Relaxed structures from a DFT study of H2O adsorbed on fluorinated rutile GeO2(110), with 5.6 terminal F and 5.6 bridging F per nm²

They can include metastable forms and reference structures, such as a clean host or a free molecule. Learned potentials proposed many of the starting structures, and made any amorphous part.

A slab (F24Ge48H2O85), relaxed in r2SCAN+rVV10 with the first 78 atoms held:
159
Lattice="10.6193 0 0 3.3333 10.0826 0 0 0 30" pbc="T T F"
F 0.001 0 5
F 2.326 1.68 5
F 4.652 3.361 5
F 6.977 5.042 5
F 9.302 6.722 5
F 11.627 8.402 5
F 6.473 0.841 5.663
F 8.798 2.521 5.663
F 11.123 4.201 5.662
F 2.83 5.882 5.662
F 5.155 7.562 5.662
F 7.481 9.243 5.663
Ge 0 0.001 6.717
Ge 2.326 1.681 6.717
Ge 4.651 3.361 6.717
Ge 6.977 5.042 6.717
Ge 9.302 6.722 6.717
Ge 11.627 8.403 6.717
O 8.725 0.173 6.83
O 4.22 1.508 6.831
O 11.05 1.853 6.83
O 6.546 3.189 6.831
O 2.756 3.534 6.83
O 8.871 4.869 6.831
O 5.082 5.214 6.83
O 11.197 6.55 6.83
O 7.407 6.895 6.83
O 2.903 8.23 6.83
O 9.733 8.575 6.83
O 5.228 9.91 6.83
Ge 5.31 0.001 6.934
Ge 7.635 1.681 6.933
Ge 9.961 3.361 6.933
Ge 1.667 5.042 6.933
Ge 3.992 6.722 6.933
Ge 6.318 8.403 6.933
O 6.473 0.841 8.081
O 8.798 2.521 8.082
O 11.123 4.201 8.081
O 2.829 5.882 8.081
O 5.155 7.562 8.081
O 7.48 9.243 8.081
O 0.001 0 8.687
O 2.326 1.681 8.687
O 4.651 3.361 8.687
O 6.977 5.042 8.687
O 9.302 6.722 8.687
O 11.628 8.402 8.687
Ge 1.163 0.841 9.883
Ge 3.489 2.521 9.883
Ge 5.814 4.201 9.883
Ge 8.139 5.882 9.883
Ge 10.465 7.562 9.883
Ge 12.79 9.243 9.883
O 8.341 0.704 9.957
Ge 6.473 0.841 10.008
O 4.604 0.977 9.957
O 10.666 2.385 9.957
Ge 8.798 2.521 10.009
O 6.93 2.657 9.957
O 2.373 4.065 9.957
Ge 11.123 4.201 10.009
O 9.255 4.338 9.958
O 4.698 5.745 9.957
Ge 2.83 5.882 10.008
O 11.581 6.018 9.957
O 7.023 7.426 9.957
Ge 5.155 7.562 10.008
O 3.287 7.699 9.958
O 9.349 9.106 9.957
Ge 7.481 9.243 10.008
O 5.612 9.379 9.957
O 0 0.001 11.112
O 2.326 1.681 11.112
O 4.651 3.361 11.112
O 6.976 5.042 11.112
O 9.302 6.722 11.112
O 11.627 8.403 11.112
O 6.472 0.841 11.885
O 8.798 2.521 11.885
O 11.123 4.2 11.884
O 2.83 5.88 11.884
O 5.157 7.561 11.884
O 7.481 9.242 11.884
O 8.751 0.137 13.038
O 4.194 1.544 13.038
Ge 2.326 1.68 12.987
O 11.076 1.816 13.042
O 6.519 3.225 13.039
Ge 4.651 3.361 12.987
O 2.783 3.497 13.04
O 8.845 4.905 13.038
Ge 6.977 5.041 12.988
O 5.108 5.178 13.04
O 11.171 6.586 13.038
Ge 9.303 6.722 12.987
O 7.434 6.858 13.04
O 2.878 8.264 13.035
Ge 11.629 8.403 12.992
O 9.76 8.539 13.042
O 5.201 9.946 13.039
Ge 3.332 10.081 12.992
Ge 5.311 0 13.113
Ge 7.636 1.68 13.113
Ge 9.96 3.36 13.113
Ge 1.666 5.041 13.11
Ge 3.993 6.723 13.109
Ge 6.318 8.403 13.111
O 6.473 0.841 14.309
O 8.797 2.52 14.309
O 11.123 4.204 14.307
O 2.83 5.884 14.306
O 5.153 7.562 14.308
O 7.479 9.244 14.307
O 2.327 1.679 14.912
O 4.652 3.36 14.913
O 6.977 5.041 14.914
O 9.305 6.719 14.912
O 11.637 8.402 14.917
O 3.33 10.073 14.917
Ge 1.161 0.84 16.054
Ge 3.49 2.518 16.06
Ge 5.816 4.198 16.06
Ge 8.141 5.881 16.061
Ge 10.465 7.564 16.056
Ge 12.791 9.239 16.092
O 8.368 0.666 16.174
O 4.577 1.013 16.165
O 10.693 2.353 16.157
O 6.905 2.692 16.166
O 2.401 4.027 16.163
O 9.229 4.375 16.166
O 4.723 5.708 16.163
O 11.56 6.051 16.168
O 7.052 7.388 16.161
O 3.263 7.729 16.185
O 9.37 9.072 16.158
O 5.587 9.411 16.168
Ge 6.473 0.838 16.28
Ge 8.8 2.519 16.279
Ge 11.123 4.201 16.275
Ge 2.831 5.877 16.265
Ge 5.159 7.56 16.274
Ge 7.481 9.242 16.275
F 0.018 0.027 17.327
F 2.326 1.682 17.329
F 4.653 3.362 17.332
F 6.974 5.041 17.332
F 9.302 6.721 17.328
F 11.597 8.393 17.325
F 6.464 0.843 17.995
F 8.802 2.527 17.995
F 11.129 4.199 17.993
F 2.841 5.853 17.995
F 5.179 7.538 17.997
F 7.478 9.24 17.993
H 2.868 7.451 19.203
O 13.315 8.377 19.408
H 3.519 8.683 19.796

A slab (F24Ge48H2O85), relaxed in r2SCAN+rVV10 with the first 78 atoms held:
159
Lattice="10.6193 0 0 3.3333 10.0826 0 0 0 30" pbc="T T F"
F 0.001 0 5
F 2.326 1.68 5
F 4.652 3.361 5
F 6.977 5.042 5
F 9.302 6.722 5
F 11.627 8.402 5
F 6.473 0.841 5.663
F 8.798 2.521 5.663
F 11.123 4.201 5.662
F 2.83 5.882 5.662
F 5.155 7.562 5.662
F 7.481 9.243 5.663
Ge 0 0.001 6.717
Ge 2.326 1.681 6.717
Ge 4.651 3.361 6.717
Ge 6.977 5.042 6.717
Ge 9.302 6.722 6.717
Ge 11.627 8.403 6.717
O 8.725 0.173 6.83
O 4.22 1.508 6.831
O 11.05 1.853 6.83
O 6.546 3.189 6.831
O 2.756 3.534 6.83
O 8.871 4.869 6.831
O 5.082 5.214 6.83
O 11.197 6.55 6.83
O 7.407 6.895 6.83
O 2.903 8.23 6.83
O 9.733 8.575 6.83
O 5.228 9.91 6.83
Ge 5.31 0.001 6.934
Ge 7.635 1.681 6.933
Ge 9.961 3.361 6.933
Ge 1.667 5.042 6.933
Ge 3.992 6.722 6.933
Ge 6.318 8.403 6.933
O 6.473 0.841 8.081
O 8.798 2.521 8.082
O 11.123 4.201 8.081
O 2.829 5.882 8.081
O 5.155 7.562 8.081
O 7.48 9.243 8.081
O 0.001 0 8.687
O 2.326 1.681 8.687
O 4.651 3.361 8.687
O 6.977 5.042 8.687
O 9.302 6.722 8.687
O 11.628 8.402 8.687
Ge 1.163 0.841 9.883
Ge 3.489 2.521 9.883
Ge 5.814 4.201 9.883
Ge 8.139 5.882 9.883
Ge 10.465 7.562 9.883
Ge 12.79 9.243 9.883
O 8.341 0.704 9.957
Ge 6.473 0.841 10.008
O 4.604 0.977 9.957
O 10.666 2.385 9.957
Ge 8.798 2.521 10.009
O 6.93 2.657 9.957
O 2.373 4.065 9.957
Ge 11.123 4.201 10.009
O 9.255 4.338 9.958
O 4.698 5.745 9.957
Ge 2.83 5.882 10.008
O 11.581 6.018 9.957
O 7.023 7.426 9.957
Ge 5.155 7.562 10.008
O 3.287 7.699 9.958
O 9.349 9.106 9.957
Ge 7.481 9.243 10.008
O 5.612 9.379 9.957
O 0 0.001 11.112
O 2.326 1.681 11.112
O 4.651 3.361 11.112
O 6.976 5.042 11.112
O 9.302 6.722 11.112
O 11.627 8.403 11.112
O 6.473 0.84 11.885
O 8.798 2.521 11.885
O 11.124 4.2 11.885
O 2.83 5.88 11.884
O 5.156 7.561 11.884
O 7.482 9.242 11.884
O 8.751 0.137 13.038
O 4.194 1.544 13.039
Ge 2.326 1.68 12.987
O 11.077 1.816 13.042
O 6.519 3.225 13.039
Ge 4.651 3.36 12.988
O 2.783 3.497 13.04
O 8.845 4.905 13.038
Ge 6.977 5.041 12.987
O 5.108 5.178 13.04
O 11.171 6.586 13.039
Ge 9.303 6.722 12.987
O 7.434 6.858 13.04
O 2.878 8.264 13.035
Ge 11.63 8.403 12.992
O 9.76 8.538 13.042
O 5.202 9.946 13.038
Ge 3.332 10.081 12.992
Ge 5.311 0 13.113
Ge 7.636 1.68 13.113
Ge 9.961 3.36 13.113
Ge 1.667 5.041 13.112
Ge 3.992 6.721 13.109
Ge 6.319 8.403 13.109
O 6.473 0.841 14.309
O 8.797 2.52 14.309
O 11.123 4.203 14.307
O 2.83 5.884 14.308
O 5.153 7.563 14.306
O 7.479 9.243 14.306
O 2.327 1.676 14.912
O 4.652 3.36 14.914
O 6.977 5.04 14.913
O 9.304 6.719 14.912
O 11.638 8.402 14.917
O 3.331 10.074 14.917
Ge 1.161 0.84 16.056
Ge 3.489 2.518 16.061
Ge 5.816 4.197 16.06
Ge 8.141 5.879 16.06
Ge 10.466 7.564 16.054
Ge 12.793 9.24 16.092
O 8.369 0.666 16.174
O 4.577 1.013 16.166
O 10.693 2.353 16.158
O 6.905 2.691 16.165
O 2.4 4.026 16.161
O 9.229 4.375 16.165
O 4.726 5.709 16.163
O 11.559 6.051 16.168
O 7.05 7.386 16.162
O 3.265 7.731 16.186
O 9.37 9.071 16.156
O 5.588 9.409 16.169
Ge 6.474 0.838 16.279
Ge 8.8 2.519 16.28
Ge 11.124 4.2 16.275
Ge 2.83 5.877 16.274
Ge 5.16 7.559 16.264
Ge 7.481 9.242 16.275
F 0.019 0.025 17.325
F 2.327 1.681 17.328
F 4.653 3.362 17.331
F 6.976 5.04 17.332
F 9.3 6.722 17.328
F 11.596 8.393 17.327
F 6.466 0.839 17.995
F 8.799 2.529 17.995
F 11.127 4.203 17.993
F 2.846 5.85 17.997
F 5.179 7.541 17.995
F 7.482 9.236 17.993
H 3.648 8.01 19.204
O 2.825 8.468 19.409
H 12.894 7.783 19.799

A slab (F24Ge48H2O85), relaxed in r2SCAN+rVV10 with the first 78 atoms held:
159
Lattice="10.6193 0 0 3.3333 10.0826 0 0 0 30" pbc="T T F"
F 0.001 0 5
F 2.326 1.68 5
F 4.652 3.361 5
F 6.977 5.042 5
F 9.302 6.722 5
F 11.627 8.402 5
F 6.473 0.841 5.663
F 8.798 2.521 5.663
F 11.123 4.201 5.662
F 2.83 5.882 5.662
F 5.155 7.562 5.662
F 7.481 9.243 5.663
Ge 0 0.001 6.717
Ge 2.326 1.681 6.717
Ge 4.651 3.361 6.717
Ge 6.977 5.042 6.717
Ge 9.302 6.722 6.717
Ge 11.627 8.403 6.717
O 8.725 0.173 6.83
O 4.22 1.508 6.831
O 11.05 1.853 6.83
O 6.546 3.189 6.831
O 2.756 3.534 6.83
O 8.871 4.869 6.831
O 5.082 5.214 6.83
O 11.197 6.55 6.83
O 7.407 6.895 6.83
O 2.903 8.23 6.83
O 9.733 8.575 6.83
O 5.228 9.91 6.83
Ge 5.31 0.001 6.934
Ge 7.635 1.681 6.933
Ge 9.961 3.361 6.933
Ge 1.667 5.042 6.933
Ge 3.992 6.722 6.933
Ge 6.318 8.403 6.933
O 6.473 0.841 8.081
O 8.798 2.521 8.082
O 11.123 4.201 8.081
O 2.829 5.882 8.081
O 5.155 7.562 8.081
O 7.48 9.243 8.081
O 0.001 0 8.687
O 2.326 1.681 8.687
O 4.651 3.361 8.687
O 6.977 5.042 8.687
O 9.302 6.722 8.687
O 11.628 8.402 8.687
Ge 1.163 0.841 9.883
Ge 3.489 2.521 9.883
Ge 5.814 4.201 9.883
Ge 8.139 5.882 9.883
Ge 10.465 7.562 9.883
Ge 12.79 9.243 9.883
O 8.341 0.704 9.957
Ge 6.473 0.841 10.008
O 4.604 0.977 9.957
O 10.666 2.385 9.957
Ge 8.798 2.521 10.009
O 6.93 2.657 9.957
O 2.373 4.065 9.957
Ge 11.123 4.201 10.009
O 9.255 4.338 9.958
O 4.698 5.745 9.957
Ge 2.83 5.882 10.008
O 11.581 6.018 9.957
O 7.023 7.426 9.957
Ge 5.155 7.562 10.008
O 3.287 7.699 9.958
O 9.349 9.106 9.957
Ge 7.481 9.243 10.008
O 5.612 9.379 9.957
O 0 0.001 11.112
O 2.326 1.681 11.112
O 4.651 3.361 11.112
O 6.976 5.042 11.112
O 9.302 6.722 11.112
O 11.627 8.403 11.112
O 6.473 0.841 11.885
O 8.798 2.521 11.885
O 11.122 4.202 11.884
O 2.829 5.883 11.884
O 5.155 7.564 11.884
O 7.481 9.244 11.884
Ge 0 0.001 12.988
O 8.751 0.137 13.039
O 4.194 1.546 13.042
Ge 2.326 1.682 12.987
O 11.076 1.817 13.039
O 6.519 3.225 13.038
Ge 4.652 3.363 12.992
O 2.783 3.498 13.039
O 8.844 4.905 13.042
Ge 6.974 5.041 12.992
O 5.107 5.179 13.035
O 11.17 6.586 13.04
Ge 9.301 6.722 12.987
O 7.433 6.858 13.039
O 2.877 8.266 13.04
Ge 11.627 8.403 12.987
O 9.759 8.539 13.038
O 5.202 9.947 13.04
Ge 5.31 0.001 13.113
Ge 7.635 1.681 13.113
Ge 9.96 3.361 13.113
Ge 1.667 5.041 13.11
Ge 3.993 6.723 13.109
Ge 6.318 8.403 13.112
O 6.473 0.841 14.309
O 8.797 2.521 14.309
O 11.125 4.201 14.307
O 2.831 5.882 14.307
O 5.155 7.561 14.308
O 7.481 9.241 14.307
O 0 0.001 14.914
O 2.324 1.685 14.912
O 4.654 3.37 14.917
O 6.966 5.041 14.917
O 9.301 6.724 14.912
O 11.627 8.404 14.913
Ge 1.163 0.843 16.061
Ge 3.491 2.521 16.057
Ge 5.811 4.204 16.092
Ge 8.139 5.88 16.054
Ge 10.463 7.564 16.06
Ge 12.788 9.246 16.06
O 8.366 0.67 16.165
O 4.578 1.008 16.158
O 10.694 2.349 16.166
O 6.902 2.696 16.174
O 2.397 4.035 16.169
O 9.234 4.373 16.157
O 4.72 5.713 16.185
O 11.554 6.057 16.163
O 7.046 7.392 16.168
O 3.259 7.735 16.163
O 9.375 9.069 16.165
O 5.585 9.418 16.161
Ge 6.471 0.842 16.279
Ge 8.797 2.523 16.279
Ge 11.123 4.201 16.275
Ge 2.825 5.885 16.265
Ge 5.155 7.567 16.274
Ge 7.481 9.243 16.275
F 2.325 1.681 17.328
F 4.633 3.336 17.326
F 7.008 5.05 17.327
F 9.304 6.723 17.329
F 11.629 8.404 17.332
F 3.332 10.081 17.332
F 6.473 0.832 17.995
F 8.804 2.523 17.995
F 11.123 4.208 17.993
F 2.807 5.903 17.996
F 5.139 7.594 17.997
F 7.477 9.241 17.993
H 4.347 5.448 19.206
O 5.163 4.976 19.408
H 5.723 5.648 19.808

A slab (F24Ge48H2O85), relaxed in r2SCAN+rVV10 with the first 78 atoms held:
159
Lattice="10.6193 0 0 3.3333 10.0826 0 0 0 30" pbc="T T F"
F 0.001 0 5
F 2.326 1.68 5
F 4.652 3.361 5
F 6.977 5.042 5
F 9.302 6.722 5
F 11.627 8.402 5
F 6.473 0.841 5.663
F 8.798 2.521 5.663
F 11.123 4.201 5.662
F 2.83 5.882 5.662
F 5.155 7.562 5.662
F 7.481 9.243 5.663
Ge 0 0.001 6.717
Ge 2.326 1.681 6.717
Ge 4.651 3.361 6.717
Ge 6.977 5.042 6.717
Ge 9.302 6.722 6.717
Ge 11.627 8.403 6.717
O 8.725 0.173 6.83
O 4.22 1.508 6.831
O 11.05 1.853 6.83
O 6.546 3.189 6.831
O 2.756 3.534 6.83
O 8.871 4.869 6.831
O 5.082 5.214 6.83
O 11.197 6.55 6.83
O 7.407 6.895 6.83
O 2.903 8.23 6.83
O 9.733 8.575 6.83
O 5.228 9.91 6.83
Ge 5.31 0.001 6.934
Ge 7.635 1.681 6.933
Ge 9.961 3.361 6.933
Ge 1.667 5.042 6.933
Ge 3.992 6.722 6.933
Ge 6.318 8.403 6.933
O 6.473 0.841 8.081
O 8.798 2.521 8.082
O 11.123 4.201 8.081
O 2.829 5.882 8.081
O 5.155 7.562 8.081
O 7.48 9.243 8.081
O 0.001 0 8.687
O 2.326 1.681 8.687
O 4.651 3.361 8.687
O 6.977 5.042 8.687
O 9.302 6.722 8.687
O 11.628 8.402 8.687
Ge 1.163 0.841 9.883
Ge 3.489 2.521 9.883
Ge 5.814 4.201 9.883
Ge 8.139 5.882 9.883
Ge 10.465 7.562 9.883
Ge 12.79 9.243 9.883
O 8.341 0.704 9.957
Ge 6.473 0.841 10.008
O 4.604 0.977 9.957
O 10.666 2.385 9.957
Ge 8.798 2.521 10.009
O 6.93 2.657 9.957
O 2.373 4.065 9.957
Ge 11.123 4.201 10.009
O 9.255 4.338 9.958
O 4.698 5.745 9.957
Ge 2.83 5.882 10.008
O 11.581 6.018 9.957
O 7.023 7.426 9.957
Ge 5.155 7.562 10.008
O 3.287 7.699 9.958
O 9.349 9.106 9.957
Ge 7.481 9.243 10.008
O 5.612 9.379 9.957
O 0 0.001 11.112
O 2.326 1.681 11.112
O 4.651 3.361 11.112
O 6.976 5.042 11.112
O 9.302 6.722 11.112
O 11.627 8.403 11.112
O 6.473 0.841 11.885
O 8.798 2.521 11.885
O 11.123 4.202 11.885
O 2.828 5.883 11.884
O 5.154 7.564 11.884
O 7.481 9.245 11.884
Ge 0 0.001 12.987
O 8.751 0.137 13.038
O 4.194 1.546 13.042
Ge 2.326 1.682 12.986
O 11.077 1.818 13.038
O 6.52 3.225 13.038
Ge 4.652 3.363 12.992
O 2.784 3.499 13.039
O 8.844 4.906 13.042
Ge 6.975 5.042 12.991
O 5.107 5.18 13.035
O 11.17 6.586 13.04
Ge 9.301 6.723 12.987
O 7.433 6.859 13.038
O 2.876 8.267 13.039
Ge 11.627 8.403 12.987
O 9.759 8.54 13.038
O 5.202 9.947 13.04
Ge 5.31 0.002 13.113
Ge 7.635 1.682 13.113
Ge 9.96 3.362 13.113
Ge 1.667 5.042 13.112
Ge 3.992 6.722 13.109
Ge 6.319 8.403 13.109
O 6.474 0.842 14.309
O 8.797 2.521 14.309
O 11.126 4.201 14.307
O 2.832 5.882 14.308
O 5.155 7.561 14.306
O 7.481 9.241 14.306
O 10.618 0.002 14.913
O 2.324 1.685 14.912
O 4.655 3.372 14.918
O 6.967 5.043 14.916
O 9.299 6.726 14.912
O 11.627 8.405 14.913
Ge 1.162 0.844 16.059
Ge 3.491 2.522 16.054
Ge 5.813 4.206 16.091
Ge 8.139 5.88 16.056
Ge 10.463 7.564 16.06
Ge 12.788 9.247 16.059
O 8.365 0.671 16.165
O 4.578 1.009 16.156
O 10.694 2.349 16.165
O 6.902 2.697 16.173
O 2.397 4.035 16.168
O 9.235 4.373 16.157
O 4.723 5.716 16.186
O 11.552 6.057 16.161
O 7.044 7.394 16.169
O 3.261 7.737 16.162
O 9.375 9.07 16.166
O 5.584 9.418 16.16
Ge 6.471 0.843 16.278
Ge 8.797 2.525 16.279
Ge 11.123 4.203 16.275
Ge 2.826 5.885 16.273
Ge 5.154 7.569 16.263
Ge 7.481 9.245 16.274
F 10.618 0 17.331
F 2.325 1.68 17.328
F 4.633 3.338 17.328
F 7.008 5.049 17.324
F 9.303 6.724 17.328
F 11.63 8.405 17.331
F 6.468 0.837 17.995
F 8.805 2.521 17.995
F 11.125 4.205 17.993
F 2.806 5.906 17.996
F 5.141 7.6 17.994
F 7.474 9.247 17.992
H 5.131 6.027 19.198
O 5.292 5.099 19.403
H 4.461 4.804 19.785
